Relaxed structures: R-3m RbTbS2(10-14) on Fd-3m Si(110)

4 cells of RbTbS2(10-14) on 7 of Si(110), with [12-3-1] along [1-11]; the film is strained by +5.0% and −4.2% in the plane and +0.2% along its normal. The learned potential PET-MAD placed the film on the substrate, for up to three pairs of terminations. DFT then relaxed up to 6 Å on each side of the interface, with the rest of the substrate held and the rest of the film rigid, and the same atoms of each slab alone.

The interface (14 H, 28 Rb, 56 S, 168 Si and 28 Tb atoms), relaxed in r2SCAN+rVV10:
294
Lattice="-7.6806 5.431 0 -11.5209 -10.862 0 0 0 57.6" pbc="T T F"
H -11.513 -8.639 7.061
H -17.27 -6.281 7.061
H -13.43 -6.282 7.061
H -9.589 -6.282 7.061
H -15.353 -3.208 7.061
H -11.513 -3.208 7.061
H -7.673 -3.208 7.061
H -3.832 -3.208 7.061
H -13.43 -0.85 7.061
H -9.589 -0.851 7.061
H -5.749 -0.85 7.061
H -1.909 -0.85 7.061
H -7.673 2.223 7.061
H -3.832 2.223 7.061
Si -11.513 -9.507 8.278
Si -17.274 -5.411 8.277
Si -13.434 -5.411 8.277
Si -9.593 -5.411 8.277
Si -5.753 -5.411 8.277
Si -15.353 -4.076 8.278
Si -11.513 -4.076 8.278
Si -7.672 -4.076 8.278
Si -9.593 0.02 8.277
Si -5.753 0.02 8.277
Si -1.913 0.02 8.277
Si -11.513 1.355 8.278
Si -7.672 1.355 8.278
Si -3.832 1.355 8.278
Si -15.355 -8.139 10.178
Si -11.515 -8.139 10.178
Si -17.275 -6.785 10.176
Si -13.434 -6.785 10.176
Si -9.594 -6.785 10.176
Si -15.355 -2.708 10.178
Si -11.515 -2.708 10.178
Si -7.675 -2.708 10.178
Si -3.834 -2.708 10.178
Si -13.434 -1.354 10.176
Si -9.594 -1.354 10.176
Si -5.754 -1.354 10.176
Si -1.913 -1.354 10.176
Si -7.675 2.723 10.178
Si -11.517 -9.503 12.09
Si -17.279 -5.427 12.091
Si -13.439 -5.427 12.091
Si -9.598 -5.427 12.091
Si -5.758 -5.427 12.091
Si -15.357 -4.072 12.09
Si -11.517 -4.072 12.09
Si -7.677 -4.072 12.09
Si -9.598 0.004 12.091
Si -5.758 0.004 12.091
Si -1.918 0.004 12.091
Si -11.517 1.359 12.09
Si -7.677 1.359 12.09
Si -3.836 1.359 12.09
Si -11.521 -8.146 14.005
Si -13.441 -6.789 14.005
Si -9.601 -6.789 14.005
Si -15.361 -2.715 14.005
Si -11.521 -2.715 14.005
Si -7.681 -2.716 14.005
Si -3.84 -2.716 14.005
Si -13.441 -1.358 14.005
Si -9.601 -1.358 14.005
Si -5.76 -1.358 14.005
Si -1.92 -1.358 14.005
Si -7.681 2.716 14.005
Si -3.84 2.716 14.005
Si -5.76 4.073 14.005
Si -11.521 -9.504 15.925
Si -17.281 -5.431 15.925
Si -13.441 -5.431 15.925
Si -9.601 -5.431 15.925
Si -5.76 -5.431 15.925
Si -15.361 -4.073 15.925
Si -11.521 -4.073 15.925
Si -7.681 -4.073 15.925
Si -9.601 0 15.925
Si -5.76 0 15.925
Si -1.92 0 15.925
Si -11.521 1.358 15.925
Si -7.681 1.358 15.925
Si -3.84 1.358 15.925
Si -11.521 -8.146 17.845
Si -13.441 -6.789 17.845
Si -9.601 -6.789 17.845
Si -15.361 -2.715 17.845
Si -11.521 -2.715 17.845
Si -7.681 -2.716 17.845
Si -3.84 -2.716 17.845
Si -13.441 -1.358 17.845
Si -9.601 -1.358 17.845
Si -5.76 -1.358 17.845
Si -1.92 -1.358 17.845
Si -7.681 2.716 17.845
Si -3.84 2.716 17.845
Si -5.76 4.073 17.845
Si -11.521 -9.504 19.765
Si -17.281 -5.431 19.765
Si -13.441 -5.431 19.765
Si -9.601 -5.431 19.765
Si -5.76 -5.431 19.765
Si -15.361 -4.073 19.765
Si -11.521 -4.073 19.765
Si -7.681 -4.073 19.765
Si -9.601 0 19.765
Si -5.76 0 19.765
Si -1.92 0 19.765
Si -11.521 1.358 19.765
Si -7.681 1.358 19.765
Si -3.84 1.358 19.765
Si -11.521 -8.146 21.685
Si -13.441 -6.789 21.685
Si -9.601 -6.789 21.685
Si -15.361 -2.715 21.685
Si -11.521 -2.715 21.685
Si -7.681 -2.716 21.685
Si -3.84 -2.716 21.685
Si -13.441 -1.358 21.685
Si -9.601 -1.358 21.685
Si -5.76 -1.358 21.685
Si -1.92 -1.358 21.685
Si -7.681 2.716 21.685
Si -3.84 2.716 21.685
Si -5.76 4.073 21.685
Si -11.521 -9.504 23.605
Si -17.281 -5.431 23.605
Si -13.441 -5.431 23.605
Si -9.601 -5.431 23.605
Si -5.76 -5.431 23.605
Si -15.361 -4.073 23.605
Si -11.521 -4.073 23.605
Si -7.681 -4.073 23.605
Si -9.601 0 23.605
Si -5.76 0 23.605
Si -1.92 0 23.605
Si -11.521 1.358 23.605
Si -7.681 1.358 23.605
Si -3.84 1.358 23.605
Si -15.378 -8.113 25.5
Si -11.512 -8.119 25.52
Si -13.448 -6.779 25.526
Si -9.579 -6.796 25.524
Si -15.347 -2.739 25.55
Si -11.507 -2.737 25.536
Si -7.699 -2.694 25.499
Si -3.827 -2.705 25.527
Si -13.419 -1.384 25.533
Si -5.766 -1.357 25.531
Si -1.899 -1.373 25.485
Si -5.779 4.081 25.518
Si -9.613 -1.33 25.599
Si -7.676 2.691 25.554
Si -1.915 0.08 27.292
Si -11.505 -9.49 27.427
Si -17.295 -5.422 27.419
Si -9.599 -5.422 27.431
Si -5.764 -5.328 27.402
Si -11.554 -4.135 27.423
Si -7.692 -4.053 27.388
Si -3.864 1.308 27.377
Si -13.481 -5.481 27.477
Si -15.387 -4.074 27.496
Si -5.776 -0.03 27.468
Si -11.476 1.365 27.494
Si -7.683 1.352 27.52
Si -9.559 -0.027 27.633
Si -3.843 -2.15 28.837
Si -13.425 -1.701 28.815
Si -15.264 -7.828 28.888
Si -9.608 -6.803 29.327
Si -11.489 -2.788 29.309
Si -1.878 -1.053 29.295
Si -7.733 2.909 29.275
Si -11.51 -8.211 29.392
Si -17.225 -6.708 29.362
Si -7.497 -2.941 29.396
Si -9.445 -1.65 29.42
Si -13.361 -6.682 29.517
Si -15.351 -2.802 29.488
Si -5.852 -1.221 29.52
Rb -11.845 0.655 31.105
S -10.017 -5.703 31.249
S -11.212 -9.381 31.312
S -8.25 2.328 31.402
S -9.359 -1.311 31.666
Rb -12.787 -3.822 32.079
Tb -6.929 0.02 32.127
Tb -8.882 -8.07 32.194
Tb -8.002 -3.982 32.157
Tb -6.223 4.195 32.183
Rb -3.037 -0.732 32.307
Rb -13.584 -7.6 32.529
S -6.736 -6.347 32.576
S -4.914 1.842 32.556
S -15.605 -5.124 32.656
S -5.801 -2.429 32.657
S -9.368 -7.959 34.91
S -8.449 -3.903 34.896
Rb -10.551 -1.525 34.891
S -7.412 0.15 34.854
S -6.583 4.222 34.939
Rb -9.62 2.395 35.107
Rb -12.409 -9.701 35.317
Tb -7.048 -6.295 35.27
Rb -11.406 -5.606 35.292
Tb -15.777 -4.948 35.303
Tb -6.144 -2.258 35.296
Tb -5.195 1.834 35.28
S -13.493 -3.301 35.512
S -3.85 -0.545 35.531
S -14.454 -7.343 35.567
S -12.521 0.793 35.562
S -7.174 -6.286 38.039
S -15.815 -4.929 38.039
S -6.214 -2.213 38.039
S -5.254 1.86 38.039
Rb -10.183 -7.989 38.277
Tb -14.504 -7.313 38.274
Tb -4.903 -4.598 38.274
Rb -9.223 -3.916 38.277
Tb -13.544 -3.24 38.274
Tb -3.943 -0.525 38.274
Rb -8.263 0.157 38.277
Rb -7.303 4.23 38.277
S -12.231 -5.619 38.512
S -11.271 -1.546 38.512
S -1.671 1.17 38.512
S -10.311 2.527 38.512
S -14.511 -7.246 41.041
S -4.91 -4.53 41.041
S -13.551 -3.172 41.041
S -3.95 -0.457 41.041
Tb -13.2 -9.63 41.276
Rb -7.919 -6.233 41.278
Tb -12.24 -5.557 41.276
Rb -16.56 -4.875 41.278
Rb -6.959 -2.16 41.278
Tb -11.28 -1.484 41.276
Rb -5.999 1.913 41.278
Tb -10.32 2.589 41.276
S -10.927 -7.936 41.514
S -9.967 -3.863 41.514
S -9.007 0.21 41.514
S -8.047 4.284 41.514
S -13.207 -9.563 44.043
S -12.247 -5.489 44.043
S -11.287 -1.416 44.043
S -10.327 2.657 44.043
Tb -10.936 -7.874 44.278
Rb -15.256 -7.192 44.28
Rb -5.655 -4.477 44.28
Tb -9.976 -3.801 44.278
Rb -14.296 -3.119 44.28
Rb -4.695 -0.404 44.28
Tb -9.016 0.273 44.278
Tb -8.056 4.346 44.278
S -8.663 -6.18 44.516
S -17.304 -4.822 44.516
S -7.703 -2.107 44.516
S -6.743 1.967 44.516
S -10.989 -7.847 47.049
S -10.029 -3.774 47.049
S -9.069 0.3 47.049
S -8.109 4.373 47.049
Tb -8.759 -6.164 47.278
Rb -12.988 -5.472 47.301
Tb -17.399 -4.806 47.278
Rb -3.387 -2.757 47.301
Tb -7.799 -2.091 47.278
Rb -12.028 -1.399 47.301
Rb -2.427 1.317 47.301
Tb -6.839 1.983 47.278
S -16.052 -7.202 47.404
S -6.452 -4.486 47.404
S -15.092 -3.129 47.404
S -5.492 -0.413 47.404
Tb -15.965 -7.193 50.029
S -8.685 -6.159 50.024
S -17.326 -4.801 50.024
Tb -6.364 -4.478 50.029
Tb -15.005 -3.12 50.029
S -7.725 -2.086 50.024
Tb -5.404 -0.405 50.029
S -6.765 1.988 50.024
Rb -11.69 -7.844 50.55
S -13.859 -5.499 50.48
Rb -10.73 -3.771 50.55
S -4.258 -2.784 50.48
S -12.899 -1.426 50.48
Rb -1.129 -1.055 50.55
Rb -9.769 0.302 50.55
S -3.298 1.29 50.48

The strained slab of R-3m RbTbS2(10-14) alone (28 Rb, 56 S and 28 Tb atoms), relaxed in r2SCAN+rVV10:
112
Lattice="-7.6806 5.431 0 -11.5209 -10.862 0 0 0 32" pbc="T T F"
Rb -13.723 -7.348 6.72
Rb -12.763 -3.275 6.72
Rb -3.162 -0.559 6.72
Rb -11.803 0.798 6.72
S -11.563 -9.684 6.799
S -10.603 -5.611 6.799
S -9.643 -1.537 6.799
S -8.683 2.536 6.799
Tb -9.445 -8.001 7.237
S -7.121 -6.324 7.238
S -15.761 -4.966 7.238
Tb -8.485 -3.928 7.237
S -6.161 -2.25 7.238
Tb -7.525 0.146 7.237
S -5.2 1.823 7.238
Tb -6.565 4.219 7.237
S -9.364 -7.992 9.861
S -8.404 -3.919 9.861
S -7.444 0.154 9.861
S -6.483 4.228 9.861
Rb -12.423 -9.725 9.982
Tb -7.05 -6.321 9.991
Rb -11.463 -5.652 9.982
Tb -15.691 -4.963 9.991
Tb -6.09 -2.248 9.991
Rb -10.503 -1.578 9.982
Tb -5.13 1.826 9.991
Rb -9.543 2.495 9.982
S -14.421 -7.354 10.212
S -13.461 -3.281 10.212
S -3.86 -0.565 10.212
S -12.501 0.792 10.212
S -7.148 -6.299 12.76
S -15.789 -4.941 12.76
S -6.188 -2.226 12.76
S -5.228 1.848 12.76
Rb -10.157 -8.002 12.997
Tb -14.478 -7.326 12.995
Rb -9.197 -3.929 12.997
Tb -13.518 -3.253 12.995
Tb -3.917 -0.537 12.995
Rb -8.237 0.145 12.997
Tb -12.557 0.821 12.995
Rb -7.277 4.218 12.997
S -12.205 -5.632 13.232
S -11.245 -1.558 13.232
S -1.644 1.157 13.232
S -10.285 2.515 13.232
S -14.485 -7.258 15.761
S -4.884 -4.543 15.761
S -13.524 -3.185 15.761
S -3.924 -0.469 15.761
Tb -13.174 -9.643 15.997
Rb -7.893 -6.246 15.999
Tb -12.213 -5.57 15.997
Rb -16.534 -4.888 15.999
Rb -6.933 -2.172 15.999
Tb -11.253 -1.496 15.997
Rb -5.973 1.901 15.999
Tb -10.293 2.577 15.997
S -10.901 -7.949 16.234
S -9.941 -3.876 16.234
S -8.981 0.198 16.234
S -8.021 4.271 16.234
S -13.18 -9.575 18.763
S -12.22 -5.502 18.763
S -11.26 -1.429 18.763
S -10.3 2.645 18.763
Tb -10.909 -7.886 18.998
Rb -15.229 -7.205 19.001
Rb -5.629 -4.489 19.001
Tb -9.949 -3.813 18.998
Rb -14.269 -3.132 19.001
Rb -4.669 -0.416 19.001
Tb -8.989 0.26 18.998
Tb -8.029 4.333 18.998
S -8.637 -6.192 19.236
S -17.277 -4.835 19.236
S -7.677 -2.119 19.236
S -6.716 1.954 19.236
S -10.963 -7.859 21.77
S -10.003 -3.786 21.77
S -9.043 0.287 21.77
S -8.083 4.36 21.77
Tb -8.732 -6.176 21.998
Rb -12.961 -5.485 22.021
Tb -17.373 -4.818 21.998
Rb -3.361 -2.769 22.021
Tb -7.772 -2.103 21.998
Rb -12.001 -1.411 22.021
Rb -2.4 1.304 22.021
Tb -6.812 1.97 21.998
S -16.026 -7.214 22.124
S -6.425 -4.499 22.124
S -15.066 -3.141 22.124
S -5.465 -0.426 22.124
Tb -15.939 -7.206 24.75
S -8.659 -6.171 24.744
S -17.299 -4.814 24.744
Tb -6.338 -4.49 24.75
Tb -14.979 -3.133 24.75
S -7.699 -2.098 24.744
Tb -5.378 -0.417 24.75
S -6.739 1.975 24.744
S -13.832 -5.512 25.2
S -4.231 -2.796 25.2
S -12.872 -1.438 25.2
S -3.272 1.277 25.2
Rb -11.663 -7.857 25.27
Rb -10.703 -3.783 25.27
Rb -9.743 0.29 25.27
Rb -8.783 4.363 25.27
